Relaxed structures: P63/mmc Zn(0001) on P-3m1 Ta2C(0001)

4 cells of Zn(0001) on 3 of Ta2C(0001), with [2-1-10] along [1-100]; the film is strained by +2.2% and +2.2% in the plane and −5.0% along its normal. The learned potential PET-MAD placed the film on the substrate, for up to three pairs of terminations. DFT then relaxed up to 6 Å on each side of the interface, with the rest of the substrate held and the rest of the film rigid, and the same atoms of each slab alone.

The interface (C9Ta18Zn20), relaxed in r2SCAN+rVV10:
47
Lattice="0 5.3739 0 -4.6539 -2.6869 0 0 0 38.4" pbc="T T F"
Ta -3.101 -1.787 7.439
Ta -4.653 0.9 7.439
Ta -1.55 0.9 7.439
C -4.649 -2.683 8.706
C -3.098 0.004 8.706
C -1.547 2.691 8.706
Ta -4.649 -0.892 9.951
Ta -1.546 -0.892 9.951
Ta -3.098 1.795 9.951
Ta -3.103 -1.791 12.367
Ta -1.551 0.896 12.367
Ta 0 3.583 12.367
C -3.103 0 13.619
C 0 0 13.619
C -1.551 2.687 13.619
Ta -1.551 -0.896 14.871
Ta -3.103 1.791 14.871
Ta 0 1.791 14.871
Ta -4.649 0.893 17.305
Ta -1.545 0.893 17.317
Ta -3.097 3.579 17.322
C -4.646 -2.683 18.558
C -3.091 -0.008 18.552
C -1.553 2.68 18.558
Ta -3.128 1.76 19.804
Ta -0.001 1.827 19.806
Ta -1.514 4.467 19.801
Zn -0.026 3.597 22.035
Zn -2.554 -0.321 22.143
Zn -0.035 0.69 22.169
Zn -2.175 2.388 22.167
Zn -0.842 -0.448 24.349
Zn -3.147 0.941 24.346
Zn -3.147 -1.77 24.393
Zn -0.799 2.248 24.369
Zn -2.369 -0.424 26.595
Zn -0.042 0.919 26.595
Zn -2.369 2.263 26.595
Zn -0.042 3.606 26.595
Zn -3.146 -1.766 28.813
Zn -0.819 -0.422 28.813
Zn -3.146 0.921 28.813
Zn -0.819 2.264 28.813
Zn -2.37 -0.421 31.119
Zn -0.043 0.922 31.119
Zn -2.37 2.266 31.119
Zn -0.043 3.609 31.119

The strained slab of P63/mmc Zn(0001) alone (Zn20), relaxed in r2SCAN+rVV10:
20
Lattice="0 5.3739 0 -4.6539 -2.6869 0 0 0 22.4" pbc="T T F"
Zn -2.351 -0.431 6.578
Zn -0.024 0.913 6.578
Zn -2.351 2.256 6.578
Zn -0.024 3.6 6.578
Zn -3.132 -1.784 8.917
Zn -0.805 -0.44 8.917
Zn -3.132 0.903 8.917
Zn -0.805 2.247 8.917
Zn -2.352 -0.433 11.199
Zn -0.025 0.91 11.199
Zn -2.352 2.254 11.199
Zn -0.025 3.597 11.199
Zn -3.129 -1.775 13.417
Zn -0.802 -0.432 13.417
Zn -3.129 0.912 13.417
Zn -0.802 2.255 13.417
Zn -2.353 -0.43 15.724
Zn -0.026 0.913 15.724
Zn -2.353 2.257 15.724
Zn -0.026 3.6 15.724
